Relaxed structures from a DFT study of an adlayer of WCp on Si-terminated tetragonal WSi2(112)

They can include metastable forms and reference structures, such as a clean host or a free molecule. Learned potentials proposed many of the starting structures, and made any amorphous part.

A slab (C15H15Si80W35), relaxed in rev-vdW-DF2 with the first 64 atoms held:
145
Lattice="12.8777 0 0 -0.055 12.8776 0 0 0 27.5" pbc="T T F"
Si 3.079 3.092 6
Si 9.518 3.092 6
Si 6.285 6.311 6
Si 12.723 6.311 6
Si 3.051 9.531 6
Si 9.49 9.531 6
Si 6.257 12.75 6
Si 12.696 12.75 6
Si 5.51 2.3 6.67
Si 11.949 2.3 6.67
Si 2.277 5.519 6.67
Si 8.715 5.519 6.67
Si 5.482 8.739 6.67
Si 11.921 8.739 6.67
Si 2.249 11.958 6.67
Si 8.688 11.958 6.67
W 1.479 1.485 7.322
W 7.918 1.485 7.322
W 4.685 4.705 7.322
W 11.123 4.705 7.322
W 1.451 7.924 7.322
W 7.89 7.924 7.322
W 4.657 11.144 7.322
W 11.096 11.144 7.322
Si 3.887 0.671 7.973
Si 10.326 0.671 7.973
Si 0.654 3.89 7.973
Si 7.093 3.89 7.973
Si 3.86 7.109 7.973
Si 10.299 7.109 7.973
Si 0.626 10.329 7.973
Si 7.065 10.329 7.973
Si 3.085 3.098 8.643
Si 9.524 3.098 8.643
Si 6.29 6.317 8.643
Si 12.729 6.317 8.643
Si 3.057 9.537 8.643
Si 9.496 9.537 8.643
Si 6.263 12.756 8.643
Si 12.702 12.756 8.643
W 5.493 2.283 9.294
W 11.932 2.283 9.294
W 2.26 5.503 9.294
W 8.699 5.503 9.294
W 5.465 8.722 9.294
W 11.904 8.722 9.294
W 2.232 11.941 9.294
W 8.671 11.941 9.294
Si 1.462 1.469 9.946
Si 7.901 1.469 9.946
Si 4.668 4.688 9.946
Si 11.107 4.688 9.946
Si 1.435 7.907 9.946
Si 7.874 7.907 9.946
Si 4.64 11.127 9.946
Si 11.079 11.127 9.946
Si 3.893 0.676 10.616
Si 10.332 0.676 10.616
Si 0.66 3.896 10.616
Si 7.099 3.896 10.616
Si 3.866 7.115 10.616
Si 10.304 7.115 10.616
Si 0.632 10.335 10.616
Si 7.071 10.335 10.616
W 6.275 6.314 11.248
W 12.698 12.741 11.248
W 6.259 12.752 11.245
W 3.075 3.084 11.323
W 12.729 6.318 11.253
W 3.055 9.534 11.305
W 9.482 9.527 11.323
W 9.524 3.099 11.352
Si 5.495 2.278 11.88
Si 11.942 2.281 11.884
Si 2.245 5.529 11.883
Si 8.696 5.512 11.884
Si 5.474 8.73 11.869
Si 11.931 8.708 11.883
Si 8.666 11.943 11.881
Si 2.24 11.95 11.869
Si 1.445 1.467 12.603
Si 7.893 1.46 12.61
Si 7.872 7.89 12.603
Si 4.683 4.682 12.672
Si 11.141 4.723 12.703
Si 4.641 11.128 12.718
Si 11.073 11.141 12.673
Si 1.416 7.889 12.869
W 3.92 0.673 13.184
W 10.35 0.668 13.18
W 0.671 3.922 13.182
W 7.091 3.914 13.18
W 3.902 7.115 13.18
W 10.33 7.128 13.182
W 0.633 10.371 13.18
W 7.068 10.362 13.185
Si 6.242 6.234 13.929
Si 12.704 6.293 13.899
Si 3.045 9.525 13.91
Si 6.197 12.69 13.947
Si 12.62 12.707 13.929
Si 3.049 3.014 14.059
Si 9.496 3.069 14.057
Si 9.411 9.5 14.06
Si 5.606 2.278 14.365
Si 12.004 2.332 14.356
Si 2.536 5.404 14.351
Si 8.749 5.577 14.357
Si 5.583 8.71 14.351
Si 11.804 8.999 14.351
Si 2.218 12.061 14.352
Si 8.665 12.056 14.368
W 1.399 1.459 15.176
W 7.9 1.474 15.18
W 7.858 7.845 15.176
H 9.695 3.163 17.022
H 10.015 0.475 17.122
C 9.067 1.008 17.146
C 2.573 1.915 17.132
H 3.601 2.267 17.116
C 8.899 2.423 17.085
C 1.41 2.749 17.103
C 7.5 2.7 17.124
H 7.041 3.684 17.073
H 1.405 3.835 17.053
C 9.13 7.953 17.11
H 10.213 8.033 17.072
C 8.205 9.046 17.13
H 8.473 10.099 17.113
C 0.708 0.544 17.209
C 2.14 0.556 17.201
C 6.8 1.452 17.239
C 0.257 1.901 17.166
H 12.103 2.233 17.246
H 8.789 5.735 17.247
C 8.375 6.737 17.168
C 6.986 7.079 17.203
C 6.883 8.507 17.196
C 7.768 0.407 17.251
H 5.726 1.322 17.343
H 6.152 6.383 17.254
H 5.962 9.078 17.276
H 0.025 12.535 17.265
H 2.729 12.561 17.276
H 7.501 12.224 17.358

A slab (C15H15Si80W35), relaxed in rev-vdW-DF2 with the first 64 atoms held:
145
Lattice="12.8777 0 0 -0.055 12.8776 0 0 0 27.5" pbc="T T F"
Si 3.079 3.092 6
Si 9.518 3.092 6
Si 6.285 6.311 6
Si 12.723 6.311 6
Si 3.051 9.531 6
Si 9.49 9.531 6
Si 6.257 12.75 6
Si 12.696 12.75 6
Si 5.51 2.3 6.67
Si 11.949 2.3 6.67
Si 2.277 5.519 6.67
Si 8.715 5.519 6.67
Si 5.482 8.739 6.67
Si 11.921 8.739 6.67
Si 2.249 11.958 6.67
Si 8.688 11.958 6.67
W 1.479 1.485 7.322
W 7.918 1.485 7.322
W 4.685 4.705 7.322
W 11.123 4.705 7.322
W 1.451 7.924 7.322
W 7.89 7.924 7.322
W 4.657 11.144 7.322
W 11.096 11.144 7.322
Si 3.887 0.671 7.973
Si 10.326 0.671 7.973
Si 0.654 3.89 7.973
Si 7.093 3.89 7.973
Si 3.86 7.109 7.973
Si 10.299 7.109 7.973
Si 0.626 10.329 7.973
Si 7.065 10.329 7.973
Si 3.085 3.098 8.643
Si 9.524 3.098 8.643
Si 6.29 6.317 8.643
Si 12.729 6.317 8.643
Si 3.057 9.537 8.643
Si 9.496 9.537 8.643
Si 6.263 12.756 8.643
Si 12.702 12.756 8.643
W 5.493 2.283 9.294
W 11.932 2.283 9.294
W 2.26 5.503 9.294
W 8.699 5.503 9.294
W 5.465 8.722 9.294
W 11.904 8.722 9.294
W 2.232 11.941 9.294
W 8.671 11.941 9.294
Si 1.462 1.469 9.946
Si 7.901 1.469 9.946
Si 4.668 4.688 9.946
Si 11.107 4.688 9.946
Si 1.435 7.907 9.946
Si 7.874 7.907 9.946
Si 4.64 11.127 9.946
Si 11.079 11.127 9.946
Si 3.893 0.676 10.616
Si 10.332 0.676 10.616
Si 0.66 3.896 10.616
Si 7.099 3.896 10.616
Si 3.866 7.115 10.616
Si 10.304 7.115 10.616
Si 0.632 10.335 10.616
Si 7.071 10.335 10.616
W 6.275 6.314 11.247
W 12.699 12.741 11.246
W 6.258 12.752 11.246
W 3.075 3.084 11.323
W 12.729 6.317 11.253
W 3.054 9.534 11.307
W 9.482 9.527 11.322
W 9.524 3.099 11.354
Si 5.495 2.277 11.88
Si 11.942 2.282 11.886
Si 2.245 5.528 11.882
Si 8.697 5.513 11.886
Si 5.475 8.729 11.868
Si 11.93 8.707 11.882
Si 8.665 11.944 11.88
Si 2.239 11.951 11.867
Si 1.447 1.466 12.603
Si 7.892 1.461 12.612
Si 7.872 7.891 12.603
Si 4.682 4.683 12.671
Si 11.139 4.72 12.713
Si 4.643 11.129 12.712
Si 11.073 11.141 12.672
Si 1.415 7.889 12.863
W 3.919 0.672 13.185
W 10.353 0.67 13.179
W 0.672 3.921 13.183
W 7.092 3.916 13.179
W 3.899 7.114 13.179
W 10.33 7.128 13.183
W 0.629 10.368 13.177
W 7.068 10.362 13.185
Si 6.24 6.235 13.93
Si 12.705 6.294 13.897
Si 3.043 9.524 13.911
Si 12.621 12.707 13.926
Si 6.193 12.687 13.951
Si 3.048 3.018 14.06
Si 9.489 3.063 14.065
Si 9.414 9.499 14.058
Si 5.572 8.716 14.346
Si 2.222 12.044 14.345
Si 5.599 2.294 14.363
Si 12.02 2.323 14.363
Si 2.524 5.411 14.352
Si 8.744 5.587 14.363
Si 11.807 8.992 14.352
Si 8.678 12.055 14.363
W 1.433 1.431 15.177
W 7.877 1.457 15.18
W 7.839 7.868 15.176
H 3.787 1.112 17.039
C 2.716 1.279 17.104
C 9.107 1.818 17.114
H 10.161 2.083 17.081
C 2.058 2.549 17.133
C 8.009 2.737 17.104
H 2.54 3.524 17.116
H 8.082 3.82 17.055
C 9.036 8.262 17.13
H 10.083 8.557 17.113
C 7.91 9.146 17.105
H 7.951 10.232 17.055
C 1.716 0.253 17.177
C 8.572 0.496 17.199
C 7.144 0.593 17.23
C 0.44 0.891 17.217
C 6.797 1.98 17.19
C 0.654 2.309 17.197
C 8.539 6.925 17.198
C 7.107 6.979 17.208
C 6.719 8.354 17.171
H 5.701 8.731 17.244
H 1.841 12.061 17.248
H 12.355 0.388 17.279
H 5.796 2.395 17.274
H 12.763 3.076 17.254
H 9.15 6.03 17.281
H 6.431 6.128 17.262
H 9.1 12.458 17.275
H 6.392 12.638 17.297

A slab (C20H20Si80W36), relaxed in rev-vdW-DF2 with the first 64 atoms held:
156
Lattice="12.8777 0 0 -0.055 12.8776 0 0 0 27.5" pbc="T T F"
Si 3.079 3.092 6
Si 9.518 3.092 6
Si 6.285 6.311 6
Si 12.723 6.311 6
Si 3.051 9.531 6
Si 9.49 9.531 6
Si 6.257 12.75 6
Si 12.696 12.75 6
Si 5.51 2.3 6.67
Si 11.949 2.3 6.67
Si 2.277 5.519 6.67
Si 8.715 5.519 6.67
Si 5.482 8.739 6.67
Si 11.921 8.739 6.67
Si 2.249 11.958 6.67
Si 8.688 11.958 6.67
W 1.479 1.485 7.322
W 7.918 1.485 7.322
W 4.685 4.705 7.322
W 11.123 4.705 7.322
W 1.451 7.924 7.322
W 7.89 7.924 7.322
W 4.657 11.144 7.322
W 11.096 11.144 7.322
Si 3.887 0.671 7.973
Si 10.326 0.671 7.973
Si 0.654 3.89 7.973
Si 7.093 3.89 7.973
Si 3.86 7.109 7.973
Si 10.299 7.109 7.973
Si 0.626 10.329 7.973
Si 7.065 10.329 7.973
Si 3.085 3.098 8.643
Si 9.524 3.098 8.643
Si 6.29 6.317 8.643
Si 12.729 6.317 8.643
Si 3.057 9.537 8.643
Si 9.496 9.537 8.643
Si 6.263 12.756 8.643
Si 12.702 12.756 8.643
W 5.493 2.283 9.294
W 11.932 2.283 9.294
W 2.26 5.503 9.294
W 8.699 5.503 9.294
W 5.465 8.722 9.294
W 11.904 8.722 9.294
W 2.232 11.941 9.294
W 8.671 11.941 9.294
Si 1.462 1.469 9.946
Si 7.901 1.469 9.946
Si 4.668 4.688 9.946
Si 11.107 4.688 9.946
Si 1.435 7.907 9.946
Si 7.874 7.907 9.946
Si 4.64 11.127 9.946
Si 11.079 11.127 9.946
Si 3.893 0.676 10.616
Si 10.332 0.676 10.616
Si 0.66 3.896 10.616
Si 7.099 3.896 10.616
Si 3.866 7.115 10.616
Si 10.304 7.115 10.616
Si 0.632 10.335 10.616
Si 7.071 10.335 10.616
W 6.287 6.314 11.241
W 12.727 6.314 11.239
W 6.26 12.754 11.24
W 12.699 12.753 11.239
W 3.079 3.092 11.344
W 9.518 3.093 11.342
W 3.052 9.531 11.342
W 9.491 9.532 11.342
Si 5.496 2.281 11.889
Si 11.935 2.282 11.888
Si 2.257 5.506 11.887
Si 8.697 5.506 11.888
Si 5.469 8.719 11.888
Si 11.908 8.72 11.887
Si 2.23 11.945 11.885
Si 8.668 11.945 11.888
Si 1.456 1.462 12.61
Si 7.894 1.463 12.61
Si 1.429 7.901 12.609
Si 7.867 7.901 12.61
Si 4.685 4.704 12.688
Si 11.121 4.703 12.693
Si 4.657 11.143 12.687
Si 11.094 11.141 12.693
W 3.917 0.668 13.18
W 10.357 0.67 13.177
W 0.65 3.919 13.179
W 7.093 3.921 13.18
W 3.889 7.107 13.18
W 10.329 7.109 13.178
W 0.624 10.358 13.176
W 7.065 10.359 13.179
Si 6.225 6.254 13.94
Si 12.667 6.258 13.933
Si 6.2 12.69 13.938
Si 12.639 12.693 13.932
Si 3.047 3.062 14.063
Si 9.486 3.058 14.062
Si 3.02 9.503 14.059
Si 9.458 9.498 14.06
Si 5.571 2.325 14.366
Si 12.02 2.311 14.369
Si 2.291 5.582 14.365
Si 8.737 5.59 14.369
Si 5.543 8.764 14.366
Si 11.991 8.755 14.368
Si 2.263 12.019 14.361
Si 8.711 12.027 14.366
W 1.459 1.436 15.171
W 7.867 1.453 15.172
W 1.432 7.882 15.171
W 7.842 7.894 15.171
H 3.77 0.828 17.027
H 7.905 3.837 17.025
H 3.761 7.337 17.023
H 2.817 9.874 17.047
H 8.05 10.274 17.024
C 2.732 1.143 17.097
C 9.074 1.915 17.107
H 10.106 2.259 17.07
C 2.259 2.491 17.109
C 7.912 2.752 17.088
H 2.878 3.385 17.069
C 2.716 7.631 17.094
C 9.078 8.273 17.101
H 10.131 8.542 17.06
C 2.216 8.969 17.096
C 7.977 9.19 17.085
C 1.597 0.269 17.192
C 7.204 0.552 17.229
C 8.637 0.559 17.196
C 0.423 1.078 17.232
C 6.757 1.91 17.182
C 0.835 2.453 17.179
H 0.173 3.315 17.203
C 1.601 6.735 17.202
C 7.117 7.046 17.23
C 8.546 6.951 17.197
C 0.411 7.52 17.239
C 6.767 8.432 17.181
C 0.793 8.902 17.172
H 0.116 9.753 17.193
H 12.279 0.716 17.318
H 5.728 2.25 17.268
H 1.653 5.653 17.294
H 9.128 6.036 17.28
H 6.423 6.211 17.305
H 12.274 7.138 17.331
H 5.764 8.842 17.266
H 1.572 12.063 17.274
H 6.514 12.549 17.303
H 9.229 12.566 17.266

A slab (C20H20Si80W36), relaxed in rev-vdW-DF2 with the first 64 atoms held:
156
Lattice="12.8777 0 0 -0.055 12.8776 0 0 0 27.5" pbc="T T F"
Si 3.079 3.092 6
Si 9.518 3.092 6
Si 6.285 6.311 6
Si 12.723 6.311 6
Si 3.051 9.531 6
Si 9.49 9.531 6
Si 6.257 12.75 6
Si 12.696 12.75 6
Si 5.51 2.3 6.67
Si 11.949 2.3 6.67
Si 2.277 5.519 6.67
Si 8.715 5.519 6.67
Si 5.482 8.739 6.67
Si 11.921 8.739 6.67
Si 2.249 11.958 6.67
Si 8.688 11.958 6.67
W 1.479 1.485 7.322
W 7.918 1.485 7.322
W 4.685 4.705 7.322
W 11.123 4.705 7.322
W 1.451 7.924 7.322
W 7.89 7.924 7.322
W 4.657 11.144 7.322
W 11.096 11.144 7.322
Si 3.887 0.671 7.973
Si 10.326 0.671 7.973
Si 0.654 3.89 7.973
Si 7.093 3.89 7.973
Si 3.86 7.109 7.973
Si 10.299 7.109 7.973
Si 0.626 10.329 7.973
Si 7.065 10.329 7.973
Si 3.085 3.098 8.643
Si 9.524 3.098 8.643
Si 6.29 6.317 8.643
Si 12.729 6.317 8.643
Si 3.057 9.537 8.643
Si 9.496 9.537 8.643
Si 6.263 12.756 8.643
Si 12.702 12.756 8.643
W 5.493 2.283 9.294
W 11.932 2.283 9.294
W 2.26 5.503 9.294
W 8.699 5.503 9.294
W 5.465 8.722 9.294
W 11.904 8.722 9.294
W 2.232 11.941 9.294
W 8.671 11.941 9.294
Si 1.462 1.469 9.946
Si 7.901 1.469 9.946
Si 4.668 4.688 9.946
Si 11.107 4.688 9.946
Si 1.435 7.907 9.946
Si 7.874 7.907 9.946
Si 4.64 11.127 9.946
Si 11.079 11.127 9.946
Si 3.893 0.676 10.616
Si 10.332 0.676 10.616
Si 0.66 3.896 10.616
Si 7.099 3.896 10.616
Si 3.866 7.115 10.616
Si 10.304 7.115 10.616
Si 0.632 10.335 10.616
Si 7.071 10.335 10.616
W 6.288 6.314 11.239
W 12.726 6.315 11.24
W 6.26 12.753 11.24
W 12.699 12.753 11.241
W 3.08 3.092 11.341
W 9.519 3.092 11.342
W 3.052 9.532 11.342
W 9.491 9.531 11.342
Si 5.496 2.281 11.888
Si 11.935 2.28 11.888
Si 2.258 5.506 11.887
Si 8.696 5.506 11.886
Si 5.469 8.72 11.887
Si 11.908 8.719 11.887
Si 2.23 11.945 11.889
Si 8.668 11.944 11.886
Si 1.456 1.462 12.61
Si 7.896 1.461 12.609
Si 1.428 7.902 12.61
Si 7.868 7.901 12.609
Si 4.682 4.701 12.694
Si 11.122 4.703 12.69
Si 4.655 11.142 12.693
Si 11.097 11.144 12.686
W 3.918 0.671 13.18
W 10.356 0.668 13.179
W 0.654 3.921 13.177
W 7.091 3.919 13.177
W 3.89 7.108 13.177
W 10.327 7.106 13.179
W 0.625 10.359 13.181
W 7.062 10.357 13.178
Si 6.23 6.256 13.932
Si 12.666 6.253 13.936
Si 6.201 12.692 13.937
Si 12.636 12.692 13.94
Si 3.045 3.06 14.058
Si 9.486 3.061 14.059
Si 3.021 9.496 14.062
Si 9.46 9.502 14.06
Si 5.585 2.315 14.37
Si 12.012 2.327 14.366
Si 2.296 5.59 14.366
Si 8.727 5.585 14.365
Si 5.55 8.751 14.367
Si 11.98 8.759 14.364
Si 2.272 12.025 14.368
Si 8.709 12.014 14.362
W 1.435 1.447 15.172
W 7.902 1.43 15.171
W 1.398 7.899 15.171
W 7.866 7.89 15.171
H 10.294 1.178 16.998
H 3.777 1.86 17.044
H 1.879 3.789 17.041
H 9.516 9.684 17.043
H 1.204 10.28 17.016
C 9.219 1.321 17.078
C 2.703 1.696 17.094
C 8.537 2.578 17.104
C 1.699 2.718 17.091
H 9.008 3.558 17.066
H 10.068 7.033 17.073
C 9.079 7.482 17.121
C 2.558 8.485 17.108
H 3.552 8.927 17.073
C 8.787 8.878 17.096
C 7.369 9.028 17.146
C 1.319 9.202 17.086
H 6.824 9.969 17.128
C 8.24 0.279 17.179
C 2.044 0.43 17.192
C 0.633 0.667 17.23
C 6.951 0.892 17.235
C 0.422 2.082 17.186
C 7.138 2.314 17.196
C 7.839 6.765 17.22
C 0.829 6.945 17.229
C 2.255 7.094 17.193
C 6.782 7.72 17.233
C 0.252 8.251 17.18
H 5.999 0.372 17.321
H 12.342 2.59 17.267
H 6.352 3.063 17.254
H 7.725 5.688 17.31
H 0.286 6.006 17.305
H 2.983 6.288 17.252
H 5.722 7.494 17.325
H 12.072 8.486 17.266
H 8.39 12.092 17.264
H 2.481 12.342 17.278
H 12.681 12.784 17.306

A slab (C20H20Si80W36), relaxed in rev-vdW-DF2 with the first 64 atoms held:
156
Lattice="12.8777 0 0 -0.055 12.8776 0 0 0 27.5" pbc="T T F"
Si 3.079 3.092 6
Si 9.518 3.092 6
Si 6.285 6.311 6
Si 12.723 6.311 6
Si 3.051 9.531 6
Si 9.49 9.531 6
Si 6.257 12.75 6
Si 12.696 12.75 6
Si 5.51 2.3 6.67
Si 11.949 2.3 6.67
Si 2.277 5.519 6.67
Si 8.715 5.519 6.67
Si 5.482 8.739 6.67
Si 11.921 8.739 6.67
Si 2.249 11.958 6.67
Si 8.688 11.958 6.67
W 1.479 1.485 7.322
W 7.918 1.485 7.322
W 4.685 4.705 7.322
W 11.123 4.705 7.322
W 1.451 7.924 7.322
W 7.89 7.924 7.322
W 4.657 11.144 7.322
W 11.096 11.144 7.322
Si 3.887 0.671 7.973
Si 10.326 0.671 7.973
Si 0.654 3.89 7.973
Si 7.093 3.89 7.973
Si 3.86 7.109 7.973
Si 10.299 7.109 7.973
Si 0.626 10.329 7.973
Si 7.065 10.329 7.973
Si 3.085 3.098 8.643
Si 9.524 3.098 8.643
Si 6.29 6.317 8.643
Si 12.729 6.317 8.643
Si 3.057 9.537 8.643
Si 9.496 9.537 8.643
Si 6.263 12.756 8.643
Si 12.702 12.756 8.643
W 5.493 2.283 9.294
W 11.932 2.283 9.294
W 2.26 5.503 9.294
W 8.699 5.503 9.294
W 5.465 8.722 9.294
W 11.904 8.722 9.294
W 2.232 11.941 9.294
W 8.671 11.941 9.294
Si 1.462 1.469 9.946
Si 7.901 1.469 9.946
Si 4.668 4.688 9.946
Si 11.107 4.688 9.946
Si 1.435 7.907 9.946
Si 7.874 7.907 9.946
Si 4.64 11.127 9.946
Si 11.079 11.127 9.946
Si 3.893 0.676 10.616
Si 10.332 0.676 10.616
Si 0.66 3.896 10.616
Si 7.099 3.896 10.616
Si 3.866 7.115 10.616
Si 10.304 7.115 10.616
Si 0.632 10.335 10.616
Si 7.071 10.335 10.616
W 6.288 6.314 11.241
W 12.727 6.314 11.241
W 6.26 12.753 11.239
W 12.699 12.753 11.239
W 3.079 3.093 11.343
W 9.518 3.093 11.342
W 3.052 9.531 11.342
W 9.491 9.531 11.342
Si 5.497 2.281 11.887
Si 11.936 2.28 11.886
Si 2.258 5.506 11.888
Si 8.696 5.506 11.887
Si 5.469 8.72 11.889
Si 11.908 8.72 11.889
Si 2.23 11.945 11.887
Si 8.669 11.944 11.887
Si 1.456 1.462 12.61
Si 7.895 1.463 12.609
Si 1.429 7.9 12.61
Si 7.868 7.9 12.61
Si 4.685 4.704 12.689
Si 11.124 4.705 12.687
Si 4.655 11.141 12.694
Si 11.095 11.141 12.692
W 3.917 0.668 13.177
W 10.355 0.667 13.177
W 0.652 3.919 13.18
W 7.091 3.918 13.18
W 3.891 7.109 13.179
W 10.33 7.109 13.179
W 0.627 10.359 13.178
W 7.065 10.358 13.178
Si 6.227 6.252 13.939
Si 12.665 6.252 13.94
Si 6.203 12.694 13.934
Si 12.64 12.693 13.934
Si 3.05 3.059 14.063
Si 9.491 3.061 14.059
Si 3.019 9.498 14.06
Si 9.458 9.499 14.06
Si 5.574 2.313 14.366
Si 12.007 2.317 14.362
Si 2.302 5.58 14.366
Si 8.741 5.578 14.364
Si 5.554 8.759 14.37
Si 11.991 8.761 14.368
Si 2.264 12.03 14.368
Si 8.701 12.027 14.367
W 1.428 1.465 15.171
W 7.883 1.463 15.171
W 1.421 7.874 15.172
W 7.867 7.87 15.172
H 9.778 2.996 17.04
H 7.172 3.731 17.048
H 0.949 3.806 17.02
H 10.264 7.914 17.009
H 3.802 8.046 17.025
C 2.519 2.199 17.111
C 8.924 2.324 17.093
C 7.55 2.713 17.108
C 1.202 2.752 17.093
H 3.449 2.763 17.075
C 9.179 7.914 17.079
C 2.719 7.989 17.086
C 1.817 9.103 17.103
C 8.337 9.073 17.106
H 8.678 10.105 17.071
H 2.1 10.152 17.064
H 3.218 0.069 17.221
H 9.876 0.293 17.155
C 7.629 0.406 17.238
C 0.999 0.451 17.231
C 2.396 0.78 17.185
C 8.974 0.901 17.157
C 6.749 1.527 17.215
C 0.262 1.672 17.188
C 1.943 6.79 17.181
C 8.343 6.756 17.175
C 0.562 7.159 17.23
C 6.984 7.196 17.232
C 0.488 8.589 17.197
C 6.984 8.629 17.203
H 5.666 1.488 17.307
H 12.06 1.768 17.27
H 8.688 5.728 17.257
H 2.341 5.782 17.265
H 12.597 6.476 17.306
H 6.107 6.557 17.31
H 12.46 9.185 17.277
H 6.11 9.27 17.281
H 7.279 12.241 17.332
H 0.523 12.33 17.314

A slab (C20H20Si80W36), relaxed in rev-vdW-DF2 with the first 64 atoms held:
156
Lattice="12.8777 0 0 -0.055 12.8776 0 0 0 27.5" pbc="T T F"
Si 3.079 3.092 6
Si 9.518 3.092 6
Si 6.285 6.311 6
Si 12.723 6.311 6
Si 3.051 9.531 6
Si 9.49 9.531 6
Si 6.257 12.75 6
Si 12.696 12.75 6
Si 5.51 2.3 6.67
Si 11.949 2.3 6.67
Si 2.277 5.519 6.67
Si 8.715 5.519 6.67
Si 5.482 8.739 6.67
Si 11.921 8.739 6.67
Si 2.249 11.958 6.67
Si 8.688 11.958 6.67
W 1.479 1.485 7.322
W 7.918 1.485 7.322
W 4.685 4.705 7.322
W 11.123 4.705 7.322
W 1.451 7.924 7.322
W 7.89 7.924 7.322
W 4.657 11.144 7.322
W 11.096 11.144 7.322
Si 3.887 0.671 7.973
Si 10.326 0.671 7.973
Si 0.654 3.89 7.973
Si 7.093 3.89 7.973
Si 3.86 7.109 7.973
Si 10.299 7.109 7.973
Si 0.626 10.329 7.973
Si 7.065 10.329 7.973
Si 3.085 3.098 8.643
Si 9.524 3.098 8.643
Si 6.29 6.317 8.643
Si 12.729 6.317 8.643
Si 3.057 9.537 8.643
Si 9.496 9.537 8.643
Si 6.263 12.756 8.643
Si 12.702 12.756 8.643
W 5.493 2.283 9.294
W 11.932 2.283 9.294
W 2.26 5.503 9.294
W 8.699 5.503 9.294
W 5.465 8.722 9.294
W 11.904 8.722 9.294
W 2.232 11.941 9.294
W 8.671 11.941 9.294
Si 1.462 1.469 9.946
Si 7.901 1.469 9.946
Si 4.668 4.688 9.946
Si 11.107 4.688 9.946
Si 1.435 7.907 9.946
Si 7.874 7.907 9.946
Si 4.64 11.127 9.946
Si 11.079 11.127 9.946
Si 3.893 0.676 10.616
Si 10.332 0.676 10.616
Si 0.66 3.896 10.616
Si 7.099 3.896 10.616
Si 3.866 7.115 10.616
Si 10.304 7.115 10.616
Si 0.632 10.335 10.616
Si 7.071 10.335 10.616
W 6.288 6.314 11.241
W 12.726 6.314 11.24
W 6.26 12.753 11.239
W 12.699 12.753 11.239
W 3.079 3.093 11.341
W 9.518 3.093 11.343
W 3.052 9.531 11.343
W 9.491 9.531 11.342
Si 5.496 2.28 11.886
Si 11.935 2.281 11.887
Si 2.257 5.506 11.887
Si 8.696 5.506 11.889
Si 5.469 8.72 11.888
Si 11.908 8.72 11.888
Si 2.23 11.945 11.888
Si 8.669 11.945 11.887
Si 1.456 1.463 12.609
Si 7.894 1.462 12.61
Si 1.429 7.9 12.61
Si 7.867 7.9 12.611
Si 4.685 4.706 12.686
Si 11.123 4.703 12.69
Si 4.656 11.141 12.691
Si 11.094 11.141 12.693
W 3.916 0.667 13.177
W 10.356 0.668 13.177
W 0.652 3.919 13.179
W 7.091 3.919 13.18
W 3.89 7.109 13.18
W 10.329 7.109 13.179
W 0.625 10.359 13.177
W 7.066 10.359 13.178
Si 6.226 6.252 13.941
Si 12.665 6.253 13.937
Si 6.2 12.692 13.934
Si 12.641 12.695 13.934
Si 3.052 3.062 14.058
Si 9.487 3.058 14.064
Si 3.016 9.499 14.063
Si 9.457 9.498 14.06
Si 5.567 2.319 14.362
Si 12.014 2.312 14.366
Si 2.3 5.578 14.363
Si 8.741 5.582 14.367
Si 5.55 8.763 14.367
Si 11.992 8.76 14.368
Si 2.262 12.026 14.368
Si 8.705 12.029 14.368
W 1.447 1.463 15.171
W 7.863 1.463 15.171
W 1.424 7.868 15.171
W 7.855 7.878 15.172
H 3.281 3.079 17.034
H 7.529 3.829 17.016
H 3.81 7.876 17.021
H 10.221 8.15 17.035
H 3.504 0.382 17.134
C 2.576 0.948 17.148
C 8.985 2.116 17.115
C 2.459 2.369 17.09
H 9.951 2.616 17.084
C 1.069 2.694 17.114
C 7.708 2.759 17.089
H 0.645 3.693 17.06
C 2.726 7.891 17.086
C 9.14 8.049 17.09
C 1.899 9.06 17.112
C 8.194 9.125 17.099
H 2.252 10.088 17.082
H 8.434 10.185 17.057
C 1.255 0.392 17.237
C 7.348 0.478 17.226
C 8.764 0.709 17.193
C 0.324 1.472 17.221
C 6.696 1.747 17.178
C 1.874 6.743 17.174
C 8.414 6.82 17.185
C 7.019 7.133 17.23
C 0.521 7.201 17.225
C 0.54 8.634 17.2
C 6.886 8.559 17.193
H 9.481 12.823 17.244
H 12.122 1.382 17.315
H 5.626 1.918 17.26
H 2.204 5.71 17.255
H 8.852 5.829 17.271
H 6.203 6.417 17.305
H 12.512 6.574 17.296
H 5.958 9.118 17.273
H 12.552 9.287 17.274
H 0.952 12.215 17.334
H 6.804 12.387 17.302
